Relaxed surfaces of Co2NiB (Pnma)

Miller indices refer to the conventional cell with roughly a = 5.2 Å, b = 6.6 Å, c = 4.4 Å. A slab's termination, or an adsorbate's site, needn't be the most stable one. Unless it was free, the lattice is the bulk crystal's, which may come from another functional.

A (110) slab (12 B, 24 Co and 12 Ni atoms, net moment 40.2 μB), relaxed in r2SCAN:
48
Lattice="4.3206 0 0 0 8.3941 0 0 0 25.2746" pbc="T T F"
Co 0.625 8.367 7.135
B 1.838 1.561 7.156
Co 1.586 3.526 7.541
Ni 1.598 6.1 7.544
Ni 3.724 2.112 7.629
Co 3.686 4.632 7.677
B 3.926 6.601 7.793
Co 2.791 8.235 8.028
Co 1.493 1.601 9.104
B 0.274 3.235 9.058
Ni 0.541 7.682 9.435
Co 0.694 5.159 9.567
Co 2.86 6.201 9.569
Ni 2.753 3.67 9.72
B 2.417 8.148 10.026
Co 3.663 1.389 10.112
Co 0.647 3.18 11.089
B 1.912 4.814 11.151
Ni 1.591 0.89 11.522
Co 1.528 6.762 11.56
Co 3.689 7.814 11.628
Ni 3.767 5.281 11.739
B 4.041 1.358 12.104
Co 2.802 2.998 12.134
Co 1.519 4.808 13.141
B 0.279 6.448 13.171
Ni 0.554 2.525 13.535
Co 0.632 8.386 13.647
Co 2.792 1.044 13.715
Ni 2.729 6.916 13.753
B 2.408 2.992 14.123
Co 3.674 4.626 14.186
Co 0.658 6.417 15.163
B 1.903 8.052 15.248
Ni 1.568 4.136 15.555
Co 1.46 1.605 15.706
Co 3.627 2.647 15.708
Ni 3.779 0.124 15.84
B 4.047 4.571 16.217
Co 2.828 6.205 16.17
Co 1.53 7.965 17.246
B 0.395 1.205 17.481
Co 0.634 3.174 17.598
Ni 0.596 5.694 17.645
Ni 2.722 1.706 17.731
Co 2.735 4.28 17.734
B 2.483 6.245 18.119
Co 3.695 7.833 18.139

A (101) slab (16 B, 32 Co and 16 Ni atoms, net moment 53.3 μB), relaxed in r2SCAN:
64
Lattice="6.5775 0 0 0 6.7723 0 0 0 26.6458" pbc="T T F"
Ni 4.933 3.217 7.182
Co 3.678 1.111 7.329
Co 6.188 1.111 7.329
Ni 1.644 6.435 7.377
B 1.644 4.518 7.765
B 1.644 1.474 8.093
Co 3.665 5.278 8.132
Co 6.201 5.278 8.132
Co 0.433 3.041 8.404
Co 2.856 3.041 8.404
B 4.933 0.107 8.485
B 4.933 3.89 8.96
Co 0.403 0.446 9.442
Co 2.886 0.446 9.442
Ni 4.933 1.89 9.492
Ni 1.644 5.068 9.688
Ni 4.933 5.957 10.285
Ni 1.644 2.379 10.528
Co 3.669 3.82 10.548
Co 6.197 3.82 10.548
B 1.644 0.419 11.069
B 1.644 4.143 11.483
Co 3.686 1.262 11.551
Co 6.18 1.262 11.551
B 4.933 2.865 11.823
Co 0.391 5.744 11.787
Co 2.898 5.744 11.787
B 4.933 6.579 12.225
Co 0.404 3.179 12.764
Co 2.885 3.179 12.764
Ni 4.933 4.631 12.776
Ni 1.644 1.009 12.984
Ni 4.933 1.985 13.662
Ni 1.644 5.135 13.87
Co 3.693 6.588 13.882
Co 6.174 6.588 13.882
B 1.644 3.187 14.421
B 1.644 0.129 14.822
Co 3.679 4.022 14.859
Co 6.187 4.022 14.859
Co 0.398 1.731 15.095
Co 2.891 1.731 15.095
B 4.933 5.623 15.163
B 4.933 2.575 15.576
Ni 4.933 0.614 16.118
Co 0.38 5.947 16.098
Co 2.909 5.947 16.098
Ni 1.644 3.809 16.361
Ni 4.933 4.698 16.957
Ni 1.644 1.104 17.154
Co 3.691 2.548 17.204
Co 6.175 2.548 17.204
B 1.644 5.876 17.686
B 1.644 2.887 18.161
Co 3.722 6.725 18.242
Co 6.145 6.725 18.242
Co 0.376 4.489 18.514
Co 2.912 4.489 18.514
B 4.933 1.52 18.553
B 4.933 5.248 18.88
Co 0.39 1.882 19.317
Co 2.899 1.882 19.317
Ni 4.933 3.331 19.269
Ni 1.644 6.549 19.463

A (001) slab (12 B, 24 Co and 12 Ni atoms, net moment 39.3 μB), relaxed in r2SCAN:
48
Lattice="5.2151 0 0 0 6.5775 0 0 0 26.4479" pbc="T T F"
B 0.459 4.933 7.3
Ni 2.965 1.644 7.472
Co 4.28 3.634 7.47
Co 4.28 6.232 7.47
Co 1.637 3.651 8.181
Co 1.637 6.215 8.181
Ni 0.08 1.644 8.398
B 3.195 4.933 8.565
B 1.952 1.644 9.109
Ni 5.056 4.933 9.47
Co 3.514 0.395 9.579
Co 3.514 2.894 9.579
Co 0.966 0.394 10.423
Co 0.966 2.895 10.423
Ni 2.444 4.933 10.461
B 4.595 1.644 10.782
B 0.605 4.933 11.333
Ni 2.76 1.644 11.656
Co 4.256 3.688 11.71
Co 4.256 6.178 11.71
Ni 0.146 1.644 12.646
Co 1.66 3.688 12.575
Co 1.66 6.179 12.575
B 3.224 4.933 12.947
B 1.991 1.644 13.501
Ni 5.069 4.933 13.802
Co 3.555 0.399 13.873
Co 3.555 2.89 13.873
Co 0.959 0.399 14.738
Co 0.959 2.889 14.738
Ni 2.456 4.933 14.792
B 4.61 1.644 15.115
B 0.62 4.933 15.666
Ni 2.771 1.644 15.986
Co 4.249 3.683 16.025
Co 4.249 6.183 16.025
Co 1.701 3.683 16.869
Co 1.701 6.183 16.869
Ni 0.16 1.644 16.978
B 3.263 4.933 17.339
B 2.02 1.644 17.882
Ni 5.135 4.933 18.05
Co 3.578 0.362 18.267
Co 3.578 2.926 18.267
Co 0.935 0.345 18.978
Co 0.935 2.943 18.978
Ni 2.25 4.933 18.976
B 4.756 1.644 19.148

A (011) slab (12 B, 24 Co and 12 Ni atoms, net moment 39.8 μB), relaxed in r2SCAN:
48
Lattice="5.2151 0 0 0 7.8696 0 0 0 23.9967" pbc="T T F"
Ni 2.567 3.124 7.274
Ni 0.04 7.059 7.274
Co 4.396 1.497 7.404
Co 3.426 5.432 7.404
B 0.629 2.891 7.65
B 1.978 6.826 7.65
Co 1.559 1.013 7.961
Co 1.048 4.948 7.961
Co 4.343 3.645 8.713
Co 3.48 7.58 8.713
B 3.19 1.907 8.963
B 4.633 5.842 8.963
Co 1.606 3.138 9.487
Co 1.002 7.073 9.487
Ni 5.034 1.432 9.791
Ni 2.788 5.367 9.791
Ni 2.452 0.92 10.604
Ni 0.155 4.854 10.604
Co 3.567 3.105 10.941
Co 4.255 7.04 10.941
B 0.62 0.414 11.322
B 1.988 4.349 11.322
Co 0.947 2.628 11.698
Co 1.66 6.563 11.698
Co 4.268 1.251 12.299
Co 3.555 5.186 12.299
B 4.595 3.464 12.675
B 3.227 7.399 12.675
Co 1.648 0.774 13.056
Co 0.96 4.708 13.056
Ni 2.763 2.959 13.392
Ni 5.06 6.894 13.392
Ni 0.181 2.447 14.205
Ni 2.427 6.382 14.205
Co 3.609 0.741 14.509
Co 4.213 4.676 14.509
B 2.025 1.972 15.034
B 0.582 5.906 15.034
Co 0.872 0.234 15.284
Co 1.735 4.168 15.284
Co 3.656 2.865 16.036
Co 4.167 6.8 16.036
B 4.586 0.988 16.346
B 3.237 4.923 16.346
Co 0.819 2.382 16.593
Co 1.789 6.317 16.593
Ni 2.648 0.755 16.723
Ni 5.175 4.69 16.723

A (010) slab (8 B, 16 Co and 8 Ni atoms, net moment 25.9 μB), relaxed in r2SCAN with the first 10 atoms held:
32
Lattice="4.3206 0 0 0 5.2151 0 0 0 25.9269" pbc="T T F"
Co 1.516 0.955 11.091
Co 0.644 3.563 11.091
Ni 3.753 0.15 12.339
B 0.267 2.002 12.339
Ni 2.728 2.758 12.339
B 1.893 4.61 12.339
Co 1.516 0.955 13.588
Co 0.644 3.563 13.588
Co 3.677 1.652 14.38
Co 2.804 4.26 14.38
Co 1.49 0.986 7.1
Co 0.67 3.593 7.1
Co 3.645 1.677 7.761
Co 2.836 4.285 7.761
B 2.445 0.602 9.037
B 4.036 3.21 9.037
Ni 1.609 2.479 9.07
Ni 0.552 5.086 9.07
Co 3.673 1.662 10.306
Co 2.808 4.27 10.306
B 2.412 0.605 15.632
Ni 1.596 2.46 15.638
B 4.068 3.213 15.632
Ni 0.564 5.068 15.638
Co 3.676 1.649 16.853
Co 2.805 4.256 16.853
Co 1.535 0.967 17.72
Co 0.625 3.575 17.72
B 0.219 1.994 18.75
B 1.942 4.602 18.75
Ni 3.767 0.157 18.828
Ni 2.714 2.765 18.828

A (201) slab (20 B, 40 Co and 20 Ni atoms, net moment 66.8 μB), relaxed in r2SCAN:
80
Lattice="6.5775 0 0 0 10.0929 0 0 0 24.8529" pbc="T T F"
Ni 4.933 7.991 7.171
B 4.933 1.895 7.348
B 1.644 9.463 7.435
Co 3.644 0.229 7.473
Co 6.222 0.229 7.473
Ni 4.933 3.85 7.757
Co 0.347 2.482 7.953
Co 2.942 2.482 7.953
Co 3.679 6.023 7.963
Co 6.187 6.023 7.963
Co 0.428 8.217 8.367
Co 2.861 8.217 8.367
Ni 1.644 4.633 8.478
B 1.644 6.62 8.584
B 4.933 9.236 8.604
Ni 1.644 0.59 8.899
Ni 4.933 1.505 9.287
B 4.933 5.458 9.42
B 1.644 2.89 9.507
Co 3.65 3.891 9.774
Co 6.217 3.891 9.774
Ni 4.933 7.482 9.758
Co 3.67 9.655 10.15
Co 6.196 9.655 10.15
Co 0.407 6.105 10.208
Co 2.882 6.105 10.208
Ni 1.644 8.296 10.59
Co 0.391 1.795 10.711
Co 2.898 1.795 10.711
B 1.644 0.172 10.889
B 4.933 2.758 10.873
Ni 1.644 4.122 11.171
Ni 4.933 5.279 11.465
B 4.933 9.2 11.662
B 1.644 6.636 11.76
Co 3.685 7.59 11.925
Co 6.181 7.59 11.925
Ni 4.933 1.082 12.006
Co 3.694 3.302 12.407
Co 6.172 3.302 12.407
Co 0.405 9.804 12.446
Co 2.884 9.804 12.446
Ni 1.644 1.931 12.847
Co 0.397 5.516 12.928
Co 2.892 5.516 12.928
B 4.933 6.47 13.093
B 1.644 3.906 13.191
Ni 1.644 7.827 13.388
Ni 4.933 8.985 13.682
B 1.644 0.255 13.98
B 4.933 2.841 13.964
Co 3.68 1.218 14.142
Co 6.186 1.218 14.142
Ni 4.933 4.81 14.263
Co 3.695 7.001 14.645
Co 6.171 7.001 14.645
Co 0.382 3.451 14.703
Co 2.907 3.451 14.703
Ni 1.644 5.624 15.095
Co 0.361 9.215 15.078
Co 2.928 9.215 15.078
B 4.933 0.123 15.345
B 1.644 7.648 15.433
Ni 1.644 1.509 15.566
Ni 4.933 2.423 15.954
B 1.644 3.87 16.249
B 4.933 6.486 16.269
Ni 4.933 8.473 16.374
Co 3.717 4.889 16.486
Co 6.15 4.889 16.486
Co 3.636 0.531 16.9
Co 6.231 0.531 16.9
Co 0.39 7.083 16.889
Co 2.898 7.083 16.889
Ni 1.644 9.256 17.096
Co 0.356 2.784 17.38
Co 2.933 2.784 17.38
B 4.933 3.643 17.418
B 1.644 1.118 17.505
Ni 1.644 5.115 17.682

A (100) slab (8 B, 16 Co and 8 Ni atoms, net moment 26.6 μB), relaxed in r2SCAN:
32
Lattice="4.3206 0 0 0 6.5775 0 0 0 24.7503" pbc="T T F"
Ni 1.651 1.644 7.305
B 4.031 1.644 7.782
Co 0.66 3.658 8.181
Co 0.66 6.208 8.181
Co 2.856 0.357 8.86
Co 2.856 2.932 8.86
B 1.966 4.933 9.052
Ni 0.553 1.644 9.673
Ni 3.742 4.933 9.925
B 2.447 1.644 10.362
Co 1.512 3.696 10.704
Co 1.512 6.17 10.704
Co 3.674 0.387 11.418
Co 3.674 2.902 11.418
B 0.265 4.933 11.775
Ni 1.599 1.644 12.22
Ni 2.721 4.933 12.53
B 4.055 1.644 12.976
Co 0.647 3.676 13.332
Co 0.647 6.191 13.332
Co 2.809 0.407 14.046
Co 2.809 2.881 14.046
B 1.874 4.933 14.388
Ni 0.579 1.644 14.825
Ni 3.768 4.933 15.078
B 2.354 1.644 15.699
Co 1.464 3.646 15.89
Co 1.464 6.22 15.89
Co 3.661 0.369 16.569
Co 3.661 2.92 16.569
B 0.29 4.933 16.968
Ni 2.67 4.933 17.445

A (031) slab (24 B, 48 Co and 24 Ni atoms, net moment 81.4 μB), relaxed in r2SCAN:
96
Lattice="5.2151 0 0 0 14.5351 0 0 0 25.015" pbc="T T F"
B 4.579 5.925 7.197
B 3.244 13.193 7.197
Co 3.562 2.585 7.288
Co 4.26 9.853 7.288
Ni 2.83 5.135 7.466
Ni 4.992 12.403 7.466
Co 4.304 0.298 7.598
Co 3.518 7.565 7.598
Co 0.926 1.843 7.672
Co 1.682 9.111 7.672
Ni 0.146 4.259 7.837
Ni 2.461 11.527 7.837
Co 1.051 6.75 7.868
Co 1.557 14.018 7.868
B 1.983 3.513 8.235
B 0.624 10.781 8.235
B 4.58 2.014 8.948
B 3.242 9.281 8.948
Ni 2.729 1.294 9.32
Co 4.317 6.009 9.262
Ni 5.093 8.562 9.32
Co 3.506 13.276 9.262
Co 3.582 3.724 9.512
Co 4.241 10.991 9.512
Co 1.644 5.215 9.634
Co 0.964 12.482 9.634
Ni 0.145 0.368 9.814
Ni 2.463 7.636 9.814
Co 0.935 2.941 9.901
Co 1.673 10.208 9.901
B 0.621 6.917 10.2
B 1.987 14.185 10.2
B 3.216 5.464 10.909
B 4.606 12.731 10.909
Co 4.267 2.143 11.194
Co 3.556 9.41 11.194
Ni 5.057 4.701 11.305
Ni 2.765 11.969 11.305
Co 4.273 7.135 11.482
Co 3.55 14.402 11.482
Co 1.63 1.37 11.594
Co 0.977 8.638 11.594
Ni 2.444 3.793 11.746
Ni 0.164 11.061 11.746
Co 1.651 6.344 11.865
Co 0.956 13.612 11.865
B 0.593 3.046 12.159
B 2.015 10.313 12.159
B 3.201 1.593 12.856
B 4.622 8.86 12.856
Co 3.564 5.562 13.15
Co 4.259 12.829 13.15
Ni 5.051 0.845 13.269
Ni 2.771 8.113 13.269
Co 4.238 3.268 13.421
Co 3.585 10.535 13.421
Co 0.943 4.771 13.533
Co 1.665 12.039 13.533
Ni 0.158 7.205 13.71
Ni 2.45 14.472 13.71
Co 1.659 2.496 13.821
Co 0.948 9.763 13.821
B 1.999 6.442 14.106
B 0.609 13.71 14.106
B 4.594 4.989 14.815
B 3.228 12.256 14.815
Co 3.542 1.698 15.114
Co 4.28 8.965 15.114
Ni 2.752 4.27 15.201
Ni 5.07 11.538 15.201
Co 3.571 6.691 15.381
Co 4.251 13.959 15.381
Co 0.974 0.915 15.503
Co 1.633 8.182 15.503
Ni 0.122 3.344 15.695
Ni 2.486 10.612 15.695
Co 0.898 5.897 15.753
Co 1.709 13.165 15.753
B 1.973 2.624 16.067
B 0.635 9.892 16.067
B 4.591 1.125 16.78
B 3.232 8.393 16.78
Co 4.164 5.155 17.147
Co 3.658 12.423 17.147
Ni 2.754 0.379 17.178
Ni 5.069 7.647 17.178
Co 3.533 2.795 17.343
Co 4.289 10.063 17.343
Co 1.697 4.341 17.418
Co 0.911 11.608 17.418
Ni 2.385 6.771 17.549
Ni 0.223 14.038 17.549
Co 0.955 2.053 17.727
Co 1.653 9.321 17.727
B 0.636 5.981 17.818
B 1.971 13.248 17.818

A (111) slab (16 B, 32 Co and 16 Ni atoms, net moment 54.1 μB), relaxed in r2SCAN:
64
Lattice="6.7723 0 0 2.7564 7.3711 0 0 0 25.7406" pbc="T T F"
Co 1.596 0.916 7.216
Co 5.778 3.778 7.421
Ni 4.303 5.912 7.501
B 6.704 2.005 7.798
Co 9.032 7.252 7.796
Co 1.507 3.275 8.114
B 3.053 2.014 8.17
Ni 7.298 5.527 8.206
B 2.484 5.275 8.392
Ni 4.941 1.665 8.707
Co 3.832 3.852 8.758
Co 3.075 0.047 8.901
B 5.466 5.211 8.916
Ni 0.798 1.238 9.509
Co 6.372 3.47 9.642
Co 3.809 6.116 9.854
Co 8.295 6.927 10.004
Co 2.946 2.231 10.227
Ni 1.805 4.497 10.285
Co 6.34 5.709 10.686
B 3.909 0.54 10.755
Co 5.506 1.804 11.118
B 0.186 0.387 11.199
Ni 4.4 4.078 11.15
Ni 2.15 0.142 11.642
B 6.347 3.87 11.62
Co 1.032 2.425 11.667
B 2.621 3.672 11.956
Co 2.941 5.906 12.064
Ni 7.548 7.118 12.42
Co 3.583 1.97 12.541
Co 7.799 4.65 12.781
Co 5.508 5.449 12.96
Co 6.968 0.758 13.199
Ni 5.759 2.981 13.321
Co 3.594 4.193 13.676
B 3.914 6.427 13.784
Co 2.747 0.303 14.073
Ni 1.629 2.586 14.099
B 6.96 6.23 14.12
B 3.592 2.341 14.541
Co 5.045 0.925 14.622
Ni 8.907 6.021 14.591
B 6.642 2.188 14.985
Co 6.967 4.39 15.055
Co 0.832 0.497 15.514
Ni 4.73 5.602 15.456
Co 5.012 3.172 15.736
Co 2.726 3.983 15.886
Co 6.935 6.629 16.099
Ni 2.981 1.49 16.232
Co 7.475 2.681 16.84
B 7.841 4.888 16.824
Ni 5.61 1.064 17.034
Co 2.703 6.247 16.982
B 4.051 4.824 17.349
Ni 6.01 4.572 17.535
B 0.726 0.715 17.571
Co 5.028 6.825 17.626
B 3.847 0.723 17.943
Co 4.275 2.847 17.945
Ni 2.232 4.187 18.24
Co 7.529 6.322 18.32
Co 2.182 1.813 18.525

A (121) slab (20 B, 40 Co and 20 Ni atoms, net moment 67.1 μB), relaxed in r2SCAN:
80
Lattice="6.7723 0 0 -1.2595 9.3564 0 0 0 25.4935" pbc="T T F"
Co 5.753 1.579 7.176
B 5.367 9.195 7.248
B 1.745 8.948 7.462
Co 1.735 6.866 7.639
Co 1.494 0.855 7.703
Ni 3.662 8.447 7.796
Ni 4.428 3.623 7.933
Co -0.154 5.328 7.923
Ni -0.435 7.842 8.206
Co 4.289 6.074 8.278
Co 3.798 1.224 8.454
Ni 0.453 3.012 8.47
Co 2.277 4.711 8.532
B 2.429 2.655 8.554
B 5.423 2.357 9.091
Co 6.394 0.543 9.214
B 2.688 6.766 9.355
Co 1.677 8.563 9.398
B 5.738 6.514 9.597
Co 5.7 4.452 9.886
Ni 0.895 6.118 10.04
Ni 1.786 1.333 10.132
Co 4.261 7.84 10.101
Co 3.767 3.005 10.203
Co 1.505 3.745 10.595
Ni 3.532 5.463 10.637
Co -0.236 8.282 10.747
Ni 4.402 0.651 10.787
Co 6.348 2.33 10.902
B 6.34 0.285 11.215
B 2.63 0.007 11.459
Co 2.341 7.552 11.486
B -0.116 4.424 11.687
Co 5.7 6.215 11.672
B 2.932 4.118 11.997
Co 2.946 2.08 12.239
Ni 4.891 3.733 12.366
Co 1.492 5.499 12.393
Co 1.033 0.664 12.542
Ni 4.489 8.276 12.541
Co 5.501 1.376 12.951
Ni 0.787 3.121 12.952
Co 3.783 5.899 13.1
Ni 0.384 7.665 13.127
Co 2.329 9.317 13.255
B 2.344 7.279 13.496
Co -0.424 5.182 13.821
B 5.391 6.974 13.806
B 3.905 2.034 14.034
Co 2.934 3.845 14.007
B 0.195 1.756 14.279
Co -1.072 9.068 14.592
Ni 2.133 1.39 14.706
Co 5.512 3.116 14.746
Ni 1.744 5.934 14.856
Co 3.771 7.652 14.899
Co 1.509 8.392 15.291
Ni 4.749 0.708 15.361
Co 1.015 3.557 15.392
Ni 4.381 5.279 15.454
Co -0.425 6.945 15.608
B -0.463 4.883 15.897
Co 3.598 2.834 16.096
B 2.587 4.631 16.138
Co 0.141 1.498 16.279
B -0.148 9.04 16.402
B 2.846 8.742 16.94
Co 2.737 0.817 17.04
Co 2.998 6.686 16.961
Ni 4.822 8.385 17.023
Co 0.986 5.323 17.216
Ni 5.71 3.555 17.288
Co 5.43 6.069 17.571
Ni 0.848 7.774 17.561
Ni 1.614 2.95 17.698
Co 5.041 1.186 17.791
Co 3.541 4.531 17.854
B 3.53 2.449 18.032
B -0.091 2.203 18.245
Co 0.782 0.462 18.318

A (021) slab (16 B, 32 Co and 16 Ni atoms, net moment 53.6 μB), relaxed in r2SCAN:
64
Lattice="5.2151 0 0 0 10.8597 0 0 0 24.3854" pbc="T T F"
Co 3.414 10.52 7.099
Ni 0.025 1.276 7.508
B 3.275 6.717 7.639
Co 1.027 9.896 7.568
Co 4.348 8.41 7.748
B 1.967 0.951 7.755
Ni 5.019 6.001 8.033
Co 1.59 7.636 8.159
Co 4.307 3.407 8.305
Ni 2.468 5.181 8.545
Co 1.606 2.795 8.69
B 4.618 10.412 8.721
Co 3.469 1.252 9.018
B 0.604 4.516 9.064
Ni 2.806 9.637 9.323
Co 1.044 0.515 9.569
Co 3.529 7.158 9.658
Ni 0.181 8.898 9.893
B 3.203 3.179 9.976
Co 0.966 6.456 10.156
Co 4.237 4.951 10.29
Ni 5.082 2.537 10.549
B 2.006 8.194 10.453
Co 1.68 4.27 10.795
Co 4.28 0.015 10.929
Ni 2.464 1.741 11.203
B 4.615 6.902 11.378
Co 1.675 10.153 11.499
Co 3.602 8.667 11.636
B 0.633 1.06 11.707
Ni 2.767 6.267 11.908
Co 3.542 3.707 12.221
Co 0.934 7.972 12.164
Ni 0.159 5.411 12.477
Co 0.994 3.011 12.749
B 3.24 10.619 12.678
Co 4.283 1.526 12.886
B 2.007 4.777 13.007
Ni 5.071 9.937 13.182
Co 1.673 0.804 13.456
Co 4.288 7.408 13.59
Ni 2.475 9.141 13.837
B 4.613 3.484 13.933
Co 1.63 6.728 14.095
Co 3.573 5.223 14.229
B 0.596 8.5 14.41
Ni 2.788 2.78 14.492
Co 0.922 4.52 14.728
Co 3.652 0.304 14.816
Ni 0.198 2.041 15.062
B 3.211 7.162 15.321
Co 0.861 10.427 15.368
B 2.011 1.267 15.664
Co 4.213 8.883 15.696
Ni 5.075 6.498 15.841
Co 1.699 8.272 16.08
Co 4.198 4.043 16.226
Ni 2.411 5.678 16.352
Co 1.741 3.269 16.638
B 4.574 10.728 16.63
B 0.667 4.962 16.746
Co 3.635 1.783 16.817
Ni 2.633 10.402 16.877
Co 0.806 1.159 17.286

A (210) slab (20 B, 40 Co and 20 Ni atoms, net moment 67.7 μB), relaxed in r2SCAN:
80
Lattice="4.3206 0 0 0 14.151 0 0 0 26.4958" pbc="T T F"
Co 0.621 0.954 7.259
Co 2.81 1.939 7.569
Ni 0.573 3.39 7.836
Ni 1.651 10.582 7.86
Co 1.551 5.653 8.026
Co 0.655 12.773 8.033
B 2.586 3.787 8.193
B 2.042 0.05 8.327
B 4.047 10.771 8.371
B 0.331 7.181 8.492
Co 3.694 5.291 8.885
Co 2.845 12.325 8.913
Ni 2.748 7.581 9.08
Ni 3.712 0.44 9.247
Co 0.557 8.973 9.271
Co 1.48 1.855 9.465
Co 3.64 2.882 9.794
Co 2.808 9.971 9.798
Ni 1.625 4.321 10.066
Ni 0.537 11.431 10.139
Co 0.698 6.684 10.384
Co 1.504 13.729 10.356
B 4.077 4.625 10.76
B 1.865 8.309 10.765
B 2.423 11.713 10.788
B 0.256 1.119 10.939
Co 2.845 6.185 11.267
Co 3.675 13.251 11.325
Ni 3.751 8.492 11.526
Ni 2.706 1.391 11.616
Co 0.634 2.866 11.87
Co 1.508 9.962 11.867
Co 2.802 3.859 12.207
Co 3.652 10.936 12.238
Ni 0.585 5.303 12.493
Ni 1.594 12.423 12.512
Co 1.525 7.62 12.698
Co 0.626 0.543 12.842
B 2.446 5.594 13.18
B 4.063 12.681 13.233
B 1.875 2.094 13.316
B 0.257 9.157 13.263
Co 3.695 7.144 13.654
Co 2.795 0.068 13.797
Ni 3.736 2.385 14.002
Ni 2.726 9.416 13.984
Co 1.518 3.828 14.288
Co 0.669 10.903 14.257
Co 3.686 4.821 14.626
Co 2.812 11.877 14.629
Ni 1.615 6.297 14.88
Ni 0.569 13.347 14.97
Co 1.475 1.503 15.228
Co 0.645 8.588 15.171
B 4.065 6.568 15.557
B 0.243 3.063 15.736
B 1.897 10.126 15.708
B 2.456 13.53 15.731
Co 3.622 1.004 16.112
Co 2.816 8.11 16.14
Ni 2.695 3.366 16.43
Ni 3.783 10.408 16.357
Co 0.68 4.806 16.702
Co 1.512 11.868 16.698
Co 2.841 5.832 17.031
Ni 0.609 7.248 17.249
Co 3.764 12.866 17.224
Ni 1.573 0.107 17.416
Co 0.627 2.396 17.611
Co 1.476 9.513 17.582
B 3.99 0.507 18.003
B 0.273 11.068 18.125
B 2.279 7.637 18.169
B 1.735 3.901 18.303
Co 2.77 2.034 18.469
Co 3.666 9.065 18.463
Ni 2.67 11.257 18.636
Ni 3.748 4.297 18.66
Co 1.511 5.749 18.926
Co 3.699 6.734 19.236
